Relaxed structures from a DFT study of interstitial Ta in HfZrO4 (P-1)

They can include metastable forms and reference structures, such as a clean host or a free molecule. Learned potentials proposed many of the starting structures, and made any amorphous part.

A periodic cell (Hf12O48TaZr12, charge +3), relaxed in r2SCAN:
73
Lattice="-6.0065 5.1987 -5.2178 -6.0416 -5.2094 -5.2139 -3.3502 0.0228 10.493" pbc="T T T"
O -8.546 -0.894 -7.005
Zr -10.262 0.21 -6.673
Hf -7.413 -2.423 -6.295
Hf -7.385 2.811 -6.276
O -9.054 1.704 -5.956
O -10.918 -1.299 -5.291
O -6.279 -3.988 -5.067
O -6.102 1.123 -5.084
O -11.403 1.255 -5.047
O -8.103 -1.771 -4.408
O -8.117 3.443 -4.371
Hf -4.755 -2.959 -4.1
Hf -9.857 -2.816 -4.095
Hf -9.847 2.372 -4.092
Hf -4.735 2.532 -4.065
Zr -12.051 -0.257 -3.651
Zr -7.019 -0.23 -3.674
O -8.668 0.867 -3.38
O -5.075 -1.078 -3.088
O -10.44 -1.378 -2.677
O -5.364 3.94 -2.674
O -10.947 1.323 -2.457
O -5.784 1.42 -2.467
O -5.838 -3.707 -2.437
O -7.518 -0.884 -1.755
O -2.489 -0.887 -1.78
O -7.662 4.344 -1.75
O -12.762 -0.939 -1.743
Zr -9.364 0.19 -1.463
Zr -4.263 0.236 -1.477
Zr -14.437 0.186 -1.41
Hf -6.473 2.835 -1.056
Hf -6.549 -2.461 -0.921
O -3.048 1.706 -0.779
O -8.192 1.75 -0.815
O -8.239 -3.482 -0.711
O -10.036 -1.311 -0.081
O -4.931 -1.292 -0.137
O -10.511 1.259 0.106
O -5.373 1.263 0.15
O -12.41 -1.688 0.816
O -7.206 3.459 0.83
O -7.223 -1.771 0.969
Hf -8.932 2.42 1.053
Hf -8.954 -2.847 1.164
Zr -11.231 -0.216 1.507
Zr -6.019 -0.178 1.54
Zr -0.978 -0.218 1.552
O -7.78 0.875 1.724
O -7.781 -4.36 1.875
O -12.934 0.848 1.881
O -2.663 0.888 1.854
O -9.688 -1.395 2.482
O -4.521 -1.359 2.54
O -9.463 3.838 2.597
O -10.224 1.47 2.68
O -10.039 -3.871 2.838
O -4.976 1.339 2.768
Zr -8.735 0.225 3.416
O -6.794 -0.796 3.694
Zr -3.385 0.206 3.753
Hf -5.547 -2.451 4.157
Hf -5.546 2.797 4.187
O -7.264 -3.497 4.518
O -7.244 1.616 4.55
O -9.095 -1.359 5.084
O -4.005 -1.295 5.173
O -9.149 3.891 5.197
O -4.498 1.239 5.416
Ta -7.482 -0.162 5.571
O -6.286 -1.727 6.075
Zr -4.908 -0.211 6.944
O -6.75 1.027 7.087

A periodic cell (Hf12O48TaZr12, charge +3, atomic moments summing to 1.6 μB), relaxed in r2SCAN:
73
Lattice="-6.0065 5.1987 -5.2178 -6.0416 -5.2094 -5.2139 -3.3502 0.0228 10.493" pbc="T T T"
O -8.547 -0.889 -6.991
Zr -10.274 0.203 -6.664
Hf -7.422 -2.431 -6.297
Hf -7.42 2.841 -6.296
O -9.071 1.712 -5.967
O -10.935 -1.302 -5.285
O -6.312 -4.009 -5.078
O -6.084 1.105 -5.059
O -11.41 1.257 -5.041
O -8.107 -1.785 -4.397
O -8.126 3.436 -4.375
Hf -4.781 -2.994 -4.101
Hf -9.872 -2.815 -4.089
Hf -9.86 2.372 -4.086
Hf -4.766 2.554 -4.068
Zr -7.04 -0.239 -3.674
Zr -12.067 -0.257 -3.643
O -8.682 0.865 -3.382
O -5.104 -1.102 -3.069
O -10.454 -1.378 -2.673
O -5.382 3.939 -2.671
O -5.795 1.421 -2.462
O -5.859 -3.724 -2.435
O -10.96 1.325 -2.446
O -7.532 -0.88 -1.752
O -2.501 -0.857 -1.777
O -12.785 -0.95 -1.739
O -7.681 4.336 -1.747
Zr -9.378 0.195 -1.456
Zr -4.278 0.24 -1.454
Zr -14.471 0.178 -1.43
Hf -6.492 2.833 -1.048
Hf -6.547 -2.455 -0.928
O -8.204 1.743 -0.797
O -3.07 1.717 -0.772
O -8.223 -3.477 -0.716
O -10.054 -1.294 -0.078
O -4.93 -1.289 -0.122
O -10.525 1.265 0.127
O -5.392 1.264 0.163
O -12.415 -1.719 0.84
O -7.226 3.463 0.834
O -7.228 -1.75 0.956
Hf -8.957 2.436 1.065
Hf -8.952 -2.831 1.161
Zr -11.253 -0.22 1.507
Zr -6.018 -0.184 1.554
Zr -1.001 -0.22 1.557
O -7.785 0.895 1.774
O -7.787 -4.352 1.874
O -12.965 0.81 1.884
O -2.685 0.88 1.854
O -9.682 -1.355 2.476
O -4.534 -1.361 2.547
O -9.496 3.832 2.584
O -10.212 1.436 2.705
O -10.048 -3.843 2.821
O -4.986 1.338 2.776
Zr -8.722 0.223 3.435
O -6.831 -0.839 3.685
Zr -3.393 0.215 3.765
Hf -5.577 -2.456 4.171
Hf -5.559 2.788 4.195
O -7.278 -3.531 4.525
O -7.231 1.592 4.577
O -9.099 -1.388 5.058
O -4.035 -1.291 5.163
O -9.166 3.881 5.192
O -4.451 1.29 5.407
Ta -7.468 -0.193 5.646
O -6.338 -1.804 6.142
Zr -4.956 -0.171 6.876
O -6.79 1.005 7.115

A periodic cell (Hf12O48TaZr12, charge +1), relaxed in r2SCAN:
73
Lattice="-6.0065 5.1987 -5.2178 -6.0416 -5.2094 -5.2139 -3.3502 0.0228 10.493" pbc="T T T"
O -8.535 -0.891 -7.01
Zr -10.249 0.205 -6.706
Hf -7.387 -2.421 -6.318
Hf -7.379 2.843 -6.334
O -9.06 1.728 -6.002
O -10.917 -1.292 -5.308
O -6.296 -4.015 -5.109
O -6.078 1.154 -5.128
O -11.383 1.267 -5.07
O -8.102 -1.774 -4.408
O -8.102 3.446 -4.397
Hf -9.839 -2.807 -4.104
Hf -9.831 2.383 -4.107
Zr -12.05 -0.242 -3.669
Zr -6.945 -0.242 -3.714
O -8.645 0.876 -3.419
O -5.079 -1.161 -3.002
O -10.436 -1.358 -2.701
O -5.359 3.918 -2.69
O -5.838 -3.74 -2.466
O -10.94 1.354 -2.471
O -5.792 1.404 -2.481
O -12.767 -0.922 -1.775
O -7.525 -0.873 -1.777
O -2.477 -0.835 -1.772
O -7.654 4.341 -1.773
Zr -14.489 0.187 -1.47
Zr -9.351 0.221 -1.497
Zr -4.242 0.258 -1.465
Hf -6.465 2.836 -1.075
Hf -6.506 -2.428 -0.983
O -8.179 -3.465 -0.75
O -3.047 1.728 -0.762
O -8.176 1.753 -0.818
O -10.013 -1.271 -0.106
O -4.906 -1.277 -0.13
O -10.498 1.275 0.093
O -5.375 1.275 0.148
O -12.375 -1.677 0.801
O -7.213 3.484 0.803
O -7.204 -1.738 0.91
Hf -8.934 -2.818 1.143
Hf -8.96 2.448 1.059
Zr -11.198 -0.196 1.497
Zr -6.025 -0.173 1.548
Zr -0.949 -0.22 1.526
O -7.76 -4.334 1.838
O -12.953 0.781 1.848
O -7.758 0.93 1.753
O -2.652 0.881 1.832
O -9.663 -1.353 2.459
O -4.515 -1.339 2.527
O -9.475 3.837 2.561
O -10.221 1.449 2.67
O -10.025 -3.826 2.793
O -4.955 1.353 2.757
Zr -8.672 0.244 3.478
O -6.848 -0.852 3.642
Zr -3.369 0.231 3.747
Hf -5.577 -2.406 4.173
Hf -5.544 2.807 4.176
O -7.271 -3.515 4.476
O -7.194 1.647 4.538
O -9.131 -1.401 5.067
O -3.992 -1.277 5.118
O -9.143 3.904 5.162
O -4.408 1.322 5.375
Ta -7.516 -0.173 5.708
O -6.266 -1.87 6.176
Hf -8.073 -2.946 6.345
Hf -8.059 2.551 6.375
Zr -5.04 -0.166 6.817
O -6.745 1.101 7.162

A periodic cell (Hf12O48TaZr12, charge +5), relaxed in r2SCAN:
73
Lattice="-6.0065 5.1987 -5.2178 -6.0416 -5.2094 -5.2139 -3.3502 0.0228 10.493" pbc="T T T"
O -8.568 -0.922 -7.125
Zr -10.29 0.12 -6.715
Hf -7.43 -2.416 -6.373
O -8.997 1.804 -6.308
Hf -7.03 2.847 -5.897
O -10.9 -1.305 -5.339
O -6.36 -3.947 -5.194
O -11.288 1.278 -5.127
O -6.14 1.29 -5.035
O -8.094 -1.767 -4.473
O -8.078 3.479 -4.382
Hf -4.987 -2.786 -4.31
Hf -9.822 -2.836 -4.154
Hf -9.847 2.432 -4.115
Zr -11.995 -0.215 -3.712
Zr -6.921 -0.236 -3.737
O -8.639 0.872 -3.554
O -5.31 -1.399 -2.779
O -10.434 -1.354 -2.75
O -5.268 3.834 -2.698
O -5.815 -3.874 -2.547
O -5.766 1.32 -2.494
O -10.908 1.359 -2.437
O -2.511 -1.121 -1.937
O -7.589 -0.876 -1.851
O -12.767 -0.88 -1.821
O -7.598 4.329 -1.786
Zr -9.282 0.173 -1.619
Zr -4.247 0.185 -1.526
Zr -14.407 0.283 -1.518
Hf -6.416 -2.393 -1.109
Hf -6.426 2.791 -1.117
O -8.117 -3.453 -0.82
O -3.041 1.672 -0.849
O -8.249 1.761 -0.83
O -9.981 -1.181 -0.15
O -4.832 -1.29 -0.129
O -5.372 1.269 0.09
O -10.681 1.523 0.496
O -12.278 -1.752 0.802
O -7.15 -1.706 0.771
O -7.144 3.49 0.772
Hf -8.817 -2.782 1.049
Hf -8.775 2.437 1.044
Zr -11.039 -0.391 1.491
Zr -5.991 -0.186 1.503
Zr -0.877 -0.156 1.597
O -7.73 -4.314 1.795
O -7.793 0.875 1.824
O -2.606 0.883 1.787
O -12.887 0.987 1.796
Ta -11.716 2.395 2.319
O -9.535 -1.373 2.491
O -4.433 -1.352 2.484
O -9.693 3.72 2.483
O -10.043 -3.864 2.714
O -4.924 1.363 2.703
O -10.16 1.334 2.911
O -6.714 -0.863 3.46
Zr -8.376 0.221 3.735
Zr -3.311 0.259 3.691
Hf -5.531 -2.357 4.11
Hf -5.533 2.832 4.08
O -7.311 -3.41 4.449
O -7.261 1.772 4.45
O -9.181 -1.248 5.086
O -4.044 -1.191 5.107
O -8.96 4.04 5.247
O -4.399 1.398 5.292
O -6.383 -1.709 6.089
Hf -7.891 2.388 6.427
Zr -5 0.014 6.691
O -6.782 0.858 7.067

A periodic cell (Hf12O48TaZr12, charge +2, atomic moments summing to 0.8 μB), relaxed in r2SCAN:
73
Lattice="-6.0065 5.1987 -5.2178 -6.0416 -5.2094 -5.2139 -3.3502 0.0228 10.493" pbc="T T T"
O -8.546 -0.9 -6.997
Zr -10.259 0.204 -6.678
Hf -7.396 -2.427 -6.3
Hf -7.392 2.83 -6.306
O -9.059 1.711 -5.971
O -10.924 -1.3 -5.291
O -6.296 -4.011 -5.081
O -6.089 1.126 -5.081
O -11.396 1.258 -5.048
O -8.101 -1.769 -4.399
O -8.113 3.439 -4.377
Hf -9.852 -2.814 -4.09
Hf -9.843 2.374 -4.092
Hf -4.734 2.531 -4.076
Zr -6.994 -0.235 -3.684
Zr -12.055 -0.257 -3.649
O -8.659 0.865 -3.391
O -5.071 -1.097 -3.058
O -10.439 -1.372 -2.679
O -5.37 3.932 -2.677
O -10.943 1.329 -2.455
O -5.803 1.417 -2.461
O -5.839 -3.717 -2.445
O -12.774 -0.945 -1.758
O -7.516 -0.879 -1.761
O -2.499 -0.861 -1.768
O -7.665 4.341 -1.752
Zr -9.359 0.2 -1.467
Zr -4.263 0.252 -1.464
Zr -14.474 0.174 -1.443
Hf -6.481 2.835 -1.054
Hf -6.532 -2.451 -0.937
O -8.194 1.75 -0.807
O -3.047 1.713 -0.754
O -8.208 -3.481 -0.721
O -10.028 -1.292 -0.084
O -4.921 -1.286 -0.127
O -10.509 1.261 0.112
O -5.379 1.268 0.16
O -12.403 -1.68 0.812
O -7.218 3.466 0.827
O -7.217 -1.756 0.946
Hf -8.956 2.432 1.073
Hf -8.948 -2.838 1.164
Zr -11.218 -0.212 1.514
Zr -0.977 -0.222 1.548
Zr -6.025 -0.181 1.554
O -7.776 0.896 1.75
O -7.77 -4.351 1.862
O -12.953 0.802 1.875
O -2.663 0.885 1.855
O -9.678 -1.375 2.48
O -4.516 -1.356 2.535
O -9.49 3.831 2.579
O -10.22 1.446 2.696
O -10.036 -3.85 2.822
O -4.971 1.342 2.771
Zr -8.701 0.223 3.461
O -6.819 -0.836 3.662
Zr -3.386 0.214 3.761
Hf -5.572 -2.444 4.168
Hf -5.547 2.8 4.191
O -7.276 -3.528 4.499
O -7.221 1.624 4.558
O -9.096 -1.392 5.077
O -4.016 -1.29 5.148
O -9.153 3.887 5.183
O -4.442 1.296 5.402
Ta -7.43 -0.174 5.645
O -6.292 -1.855 6.131
Hf -8.097 -2.951 6.375
Zr -5.004 -0.182 6.879
O -6.758 1.091 7.148

A periodic cell (Hf12O48TaZr12, charge +4, atomic moments summing to 0.8 μB), relaxed in r2SCAN:
73
Lattice="-6.0065 5.1987 -5.2178 -6.0416 -5.2094 -5.2139 -3.3502 0.0228 10.493" pbc="T T T"
O -8.538 -0.883 -7.008
Zr -10.264 0.211 -6.662
Hf -7.43 -2.425 -6.301
Hf -7.4 2.827 -6.273
O -9.052 1.705 -5.954
O -10.915 -1.299 -5.29
O -6.283 -3.98 -5.067
O -6.092 1.111 -5.071
O -11.401 1.257 -5.043
O -8.097 -1.779 -4.414
O -8.117 3.445 -4.376
Hf -4.781 -2.978 -4.083
Hf -9.863 -2.814 -4.097
Hf -9.849 2.374 -4.09
Hf -4.76 2.559 -4.061
Zr -7.045 -0.229 -3.668
Zr -12.047 -0.256 -3.647
O -8.675 0.871 -3.374
O -5.1 -1.088 -3.099
O -10.441 -1.383 -2.676
O -5.363 3.951 -2.674
O -10.951 1.324 -2.452
O -5.762 1.427 -2.469
O -5.846 -3.714 -2.432
O -7.521 -0.882 -1.753
O -2.477 -0.878 -1.795
O -7.666 4.337 -1.752
O -12.759 -0.943 -1.728
Zr -9.369 0.187 -1.458
Zr -4.265 0.225 -1.478
Zr -14.419 0.194 -1.403
Hf -6.468 2.835 -1.056
Hf -6.548 -2.459 -0.92
O -8.185 1.742 -0.807
O -3.057 1.71 -0.802
O -8.234 -3.479 -0.709
O -10.05 -1.313 -0.082
O -4.923 -1.292 -0.138
O -10.513 1.265 0.113
O -5.37 1.261 0.149
O -12.412 -1.725 0.835
O -7.2 3.462 0.829
O -7.22 -1.758 0.967
Hf -8.918 2.427 1.043
Hf -8.942 -2.836 1.157
Zr -11.256 -0.221 1.492
Zr -5.996 -0.181 1.536
Zr -0.991 -0.212 1.558
O -7.767 0.883 1.746
O -7.781 -4.357 1.884
O -12.933 0.86 1.889
O -2.67 0.89 1.852
O -9.684 -1.368 2.466
O -4.522 -1.36 2.545
O -9.448 3.834 2.602
O -10.21 1.462 2.68
O -10.035 -3.855 2.834
O -4.978 1.334 2.769
Zr -8.752 0.233 3.368
O -6.806 -0.806 3.701
Zr -3.379 0.21 3.753
Hf -5.539 -2.456 4.154
Hf -5.544 2.782 4.185
O -7.25 -3.499 4.547
O -7.241 1.578 4.569
O -9.085 -1.346 5.054
O -4.004 -1.297 5.182
O -9.148 3.889 5.202
O -4.482 1.242 5.416
Ta -7.499 -0.189 5.577
O -6.308 -1.662 6.076
Zr -4.846 -0.197 6.939
O -6.775 0.946 7.037

A periodic cell (Hf12O48TaZr12, charge +5), relaxed in r2SCAN:
73
Lattice="-6.0065 5.1987 -5.2178 -6.0416 -5.2094 -5.2139 -3.3502 0.0228 10.493" pbc="T T T"
O -11.134 -1.066 -8.344
O -8.505 -0.838 -7.026
Zr -10.301 0.246 -6.695
Hf -7.445 -2.32 -6.278
Hf -7.425 2.804 -6.314
O -9.087 1.739 -6.042
O -10.949 -1.268 -5.362
O -6.071 -4.094 -5.058
O -11.392 1.284 -5.075
O -6.269 1.265 -5.084
O -8.141 -1.724 -4.389
O -8.059 3.45 -4.433
Hf -9.869 -2.805 -4.094
Hf -4.811 -2.608 -4.066
Hf -4.779 2.244 -4.091
Hf -9.843 2.422 -4.113
Zr -12.004 -0.162 -3.698
Zr -7.022 -0.18 -3.662
O -8.697 0.917 -3.374
O -10.558 -1.341 -2.68
O -5.384 -1.22 -2.679
O -5.772 -3.747 -2.474
O -11.005 1.349 -2.464
O -5.832 1.514 -2.439
O -7.692 -0.847 -1.765
O -2.503 -0.842 -1.816
O -7.503 4.348 -1.762
O -12.838 -0.779 -1.494
Zr -9.404 0.227 -1.477
Zr -4.243 0.245 -1.447
Hf -6.486 -2.339 -1.061
Hf -6.533 2.769 -0.926
O -8.198 -3.442 -0.804
O -8.215 1.746 -0.718
O -3.025 1.737 -0.747
O -4.888 -1.264 -0.083
O -10.035 -1.277 -0.041
O -10.505 1.259 0.185
O -5.377 1.293 0.168
Ta -13.488 -0.179 0.361
O -7.217 -1.711 0.821
O -12.335 -1.618 0.878
Hf -8.934 -2.73 1.018
O -7.208 3.485 0.96
Hf -8.916 2.393 1.134
Zr -1.035 -0.191 1.547
Zr -6.02 -0.223 1.561
Zr -10.837 -0.161 1.719
O -7.784 -4.284 1.763
O -12.804 0.924 1.799
O -2.654 0.91 1.841
O -7.763 0.875 1.879
O -9.668 3.882 2.431
O -4.418 -1.357 2.531
O -9.463 -1.345 2.602
O -10.236 -3.711 2.67
O -10.008 1.394 2.819
O -4.927 1.352 2.76
Zr -8.833 -4.933 3.286
O -6.736 -0.922 3.487
Zr -8.384 0.229 3.806
Zr -3.345 0.214 3.758
Hf -5.516 2.762 4.141
Hf -5.555 -2.409 4.16
O -7.271 -3.674 4.561
O -7.223 1.734 4.551
O -9.021 3.926 4.991
O -4.045 -1.291 5.116
O -9.174 -1.287 5.196
O -4.493 1.295 5.328
O -6.395 -1.749 6.035
Zr -5.279 -0.21 6.667
O -6.922 0.891 7.093

A periodic cell (Hf12O48TaZr12, charge +5), relaxed in r2SCAN:
73
Lattice="-6.0065 5.1987 -5.2178 -6.0416 -5.2094 -5.2139 -3.3502 0.0228 10.493" pbc="T T T"
O -8.485 -0.917 -7.039
Zr -10.116 0.162 -6.739
Hf -7.315 -2.418 -6.318
Hf -7.313 2.764 -6.312
O -9.096 1.733 -5.992
Ta -13.082 0.207 -5.508
O -11.034 -1.199 -5.324
O -6.236 -3.951 -5.054
O -6.26 1.255 -5.123
O -11.475 1.24 -4.936
O -8.108 -1.759 -4.448
O -8.065 3.443 -4.377
Hf -9.756 -2.885 -4.157
Hf -9.728 2.38 -4.112
Zr -6.903 -0.253 -3.759
O -8.648 0.824 -3.393
Zr -11.693 -0.286 -3.239
O -5.312 -1.519 -2.767
O -5.375 3.749 -2.718
O -10.29 -1.485 -2.577
O -5.762 1.219 -2.529
O -10.845 1.321 -2.369
O -6.064 -4.147 -2.071
O -7.569 -0.863 -1.799
O -2.449 -0.927 -1.832
O -12.756 -0.922 -1.712
O -7.701 4.296 -1.727
Zr -14.534 0.162 -1.452
Zr -4.126 0.169 -1.543
Zr -9.222 0.229 -1.379
Hf -6.368 -2.244 -1.123
Hf -6.325 2.601 -1.134
O -8.224 -3.569 -0.81
O -3.001 1.71 -0.82
O -8.096 1.77 -0.748
O -4.874 -1.294 -0.124
O -10.006 -1.273 -0.031
O -5.326 1.275 0.083
O -10.448 1.31 0.172
O -7.272 -1.731 0.735
O -7.209 3.703 0.717
O -12.348 -1.744 0.877
Hf -8.938 2.424 1.124
Hf -8.989 -2.743 1.153
Zr -0.855 -0.251 1.49
Zr -11.154 -0.195 1.537
Zr -6.116 -0.224 1.475
O -7.708 -4.408 1.564
O -2.651 0.825 1.815
O -13 0.862 1.845
O -7.761 0.934 1.799
O -4.491 -1.384 2.462
O -9.569 -1.338 2.534
O -9.497 3.862 2.53
O -5.047 1.367 2.677
O -9.981 -3.856 2.756
O -10.075 1.37 2.756
O -6.732 -0.862 3.409
Zr -3.679 0.177 3.553
Zr -8.473 0.236 3.731
Hf -5.578 -2.384 4.149
O -7.283 -3.479 4.335
Hf -5.563 2.75 4.274
O -7.279 1.725 4.473
O -9.114 -1.279 5.122
O -3.988 -1.241 5.098
O -9.114 3.928 5.145
O -4.467 1.293 5.33
O -6.277 -1.737 6.005
Hf -7.958 -2.761 6.219
Hf -8.016 2.356 6.352
Zr -5.094 -0.215 6.761
O -6.805 0.862 7.054

A periodic cell (Hf12O48TaZr12, charge +4, atomic moments summing to 0.9 μB), relaxed in r2SCAN:
73
Lattice="-6.0065 5.1987 -5.2178 -6.0416 -5.2094 -5.2139 -3.3502 0.0228 10.493" pbc="T T T"
O -8.558 -0.886 -7.019
Zr -10.231 0.202 -6.731
Hf -7.382 2.815 -6.377
Hf -7.384 -2.372 -6.344
O -9.104 1.753 -6.03
O -11.015 -1.276 -5.375
O -6.248 1.38 -5.17
O -11.343 1.284 -5.028
O -6.521 -3.695 -4.775
O -8.097 3.444 -4.453
O -8.241 -1.681 -4.39
Hf -9.778 2.393 -4.066
Zr -6.887 -0.017 -3.772
Zr -12.109 -0.226 -3.717
Zr -6.858 4.811 -3.748
O -8.642 0.893 -3.407
Ta -7.495 -2.797 -2.915
O -10.51 -1.386 -2.752
O -5.341 3.796 -2.76
O -5.526 -1.506 -2.747
O -10.982 1.34 -2.472
O -5.85 1.316 -2.532
O -5.941 -3.952 -2.392
O -7.726 -1.029 -1.907
O -2.563 -0.886 -1.854
O -7.714 4.29 -1.868
O -12.789 -0.867 -1.821
Zr -14.484 0.184 -1.582
Zr -9.436 0.207 -1.514
Zr -4.221 0.258 -1.541
Hf -6.566 2.796 -1.128
O -8.177 -3.394 -1.025
O -8.236 1.693 -0.816
O -3.114 1.768 -0.808
Hf -6.283 -2.366 -0.724
O -10.032 -1.278 -0.106
O -4.82 -1.18 -0.015
O -10.565 1.282 0.121
O -5.505 1.274 0.057
O -12.347 -1.709 0.803
O -7.247 3.453 0.773
O -7.263 -1.719 0.881
Hf -4.103 2.419 0.944
Hf -9.022 -2.755 1.128
Hf -8.972 2.382 1.088
Zr -11.18 -0.187 1.529
Zr -6.072 -0.166 1.606
O -7.834 -4.328 1.701
O -12.957 0.878 1.843
O -7.801 0.889 1.814
O -2.68 0.966 1.788
O -4.46 -1.352 2.549
O -9.623 -1.347 2.516
O -9.59 3.86 2.495
O -4.973 1.345 2.698
O -10.114 1.368 2.734
O -10.101 -3.832 2.807
O -6.783 -0.858 3.467
Zr -3.427 0.156 3.737
Zr -8.504 0.262 3.722
Hf -5.615 -2.393 4.134
Hf -5.574 2.826 4.132
O -7.434 -3.434 4.42
O -7.277 1.765 4.42
O -4.05 -1.282 5.124
O -9.233 -1.183 5.14
O -9.14 4.037 5.097
O -4.439 1.299 5.332
O -6.339 -1.708 6.028
Hf -7.97 -2.777 6.302
Hf -7.979 2.423 6.299
Zr -5.145 -0.197 6.749
O -6.891 0.89 7.033

A periodic cell (Hf24O96TaZr24, charge +3), relaxed in r2SCAN:
145
Lattice="4.2063 -10.4216 -5.2528 -4.2767 -10.3946 5.2606 -6.9153 -0.0147 -10.4522" pbc="T T T"
Zr -3.635 -10.678 -14.168
O -2.483 -8.958 -12.954
O -4.354 -11.339 -12.26
O -4.196 -6.11 -12.274
Zr -0.9 -10.217 -11.971
Hf -3.135 -12.801 -11.531
Hf -3.215 -7.676 -11.437
O -4.809 -14.006 -11.179
O -4.891 -8.71 -11.201
O -6.686 -16.987 -10.658
O -6.727 -11.728 -10.556
O -1.58 -11.714 -10.571
O -6.675 -1.307 -10.554
O -6.683 -6.487 -10.529
O -7.023 -14.485 -10.33
O -2.056 -9.16 -10.339
Ta -5.086 -15.793 -10.164
O -3.877 -17.342 -9.657
O -3.928 -12.095 -9.675
O -3.912 -6.968 -9.598
Hf -5.673 -18.589 -9.354
Hf -0.492 -8.04 -9.388
Hf -5.651 -13.072 -9.31
Hf -5.645 -8.043 -9.311
Hf -5.583 -2.812 -9.349
Zr -7.956 -15.837 -8.919
Zr -7.884 -10.626 -8.905
Zr -2.705 -10.634 -8.917
Zr -7.803 -5.385 -8.923
Zr -2.701 -5.423 -8.935
Zr -2.459 -15.826 -8.801
O -4.338 -14.616 -8.665
O 0.689 -9.534 -8.684
O -4.438 -9.527 -8.624
O -4.439 -4.349 -8.642
O -6.017 -16.705 -8.331
O -1.13 -11.78 -7.959
O -1.121 -6.567 -7.989
O -6.275 -11.703 -7.913
O -6.306 -6.562 -7.897
O -6.233 -1.337 -7.932
O -1.577 -14.27 -7.711
O -6.711 -14.2 -7.7
O -6.751 -9.057 -7.7
O -1.613 -9.058 -7.728
O -6.739 -3.843 -7.699
O -3.409 -16.483 -7.043
O -8.586 -11.3 -6.995
O -3.441 -11.302 -7.019
O 1.71 -11.273 -7.047
O -3.41 -6.078 -7.002
Zr -0.029 -10.19 -6.769
O -8.584 -5.995 -6.786
Zr -5.177 -15.374 -6.713
Zr -5.144 -10.188 -6.718
Zr -5.126 -4.982 -6.715
Hf -2.279 -18.031 -6.307
Hf -7.402 -12.791 -6.271
Hf -2.267 -12.798 -6.308
Hf -7.326 -7.644 -6.289
Hf -2.235 -7.592 -6.314
O -4.008 -19.088 -6.025
O -9.101 -13.896 -5.977
O -3.974 -13.885 -6.03
O -9.071 -8.696 -5.979
O -3.947 -8.675 -6.012
O 1.159 -8.678 -6.046
O -3.951 -3.454 -6.023
O -5.877 -16.905 -5.402
O -0.725 -16.895 -5.358
O -0.704 -11.676 -5.355
O -5.824 -11.686 -5.31
O -5.772 -6.494 -5.28
O -0.659 -6.486 -5.349
O -1.168 -14.334 -5.152
O -6.299 -14.337 -5.086
O -6.286 -9.12 -5.094
O -1.144 -9.131 -5.11
O -6.259 -3.942 -5.073
O -1.132 -3.929 -5.107
O 2.101 -12.116 -4.462
O 2.147 -6.95 -4.472
O -3.074 -17.353 -4.447
O -8.141 -12.152 -4.37
O -3.008 -12.153 -4.413
O -2.958 -6.963 -4.391
O -2.96 -1.746 -4.405
Hf 0.356 -13.146 -4.212
Hf -4.744 -13.207 -4.121
Hf -4.67 -8.038 -4.127
Hf 0.406 -8.023 -4.138
Hf -4.659 -2.8 -4.123
Zr -1.931 -15.823 -3.792
Zr -6.927 -10.641 -3.671
Zr -1.823 -10.614 -3.712
Zr -1.778 -5.429 -3.699
O 1.558 -14.687 -3.552
O -3.62 -14.746 -3.437
O -8.67 -9.559 -3.384
O -3.549 -9.552 -3.408
O 1.6 -9.503 -3.404
O -3.529 -4.361 -3.427
O -0.345 -16.987 -2.818
O -5.356 -11.76 -2.694
O -0.222 -11.716 -2.735
O -5.246 -6.59 -2.665
O -0.17 -6.559 -2.715
O -0.894 -14.131 -2.599
O -0.757 -19.461 -2.495
O -5.889 -14.248 -2.465
O -5.855 -9.049 -2.482
O -0.727 -9.037 -2.486
O -0.681 -3.848 -2.48
Zr 0.599 -15.377 -1.876
O -2.562 -16.474 -1.813
O -2.539 -11.27 -1.773
O -7.661 -11.273 -1.745
O -2.456 -6.049 -1.74
Zr -4.299 -15.386 -1.498
Zr -4.28 -10.175 -1.49
Zr 0.836 -10.196 -1.522
Zr -4.172 -4.973 -1.454
Zr 0.886 -4.98 -1.493
Hf -1.439 -18.018 -1.117
Hf -6.494 -12.794 -1.051
Hf -1.421 -12.756 -1.093
Hf -1.334 -7.593 -1.053
Hf -1.322 -2.365 -1.097
O -3.074 -13.894 -0.765
O -3.068 -8.646 -0.787
O -3.061 -3.395 -0.831
O -4.919 -11.677 -0.08
O -0.308 -19.572 0.129
O -5.4 -9.118 0.131
O -0.282 -9.136 0.139
O -0.245 -3.927 0.128
O -2.11 -12.166 0.832
O -2.093 -6.925 0.897
Hf -3.861 -13.203 1.12
Hf -3.828 -8.016 1.087
Zr -6.062 -10.608 1.553
O -2.674 -9.527 1.823
O -2.672 -14.703 1.856
O -4.475 -11.746 2.532
Zr -3.39 -10.19 3.738
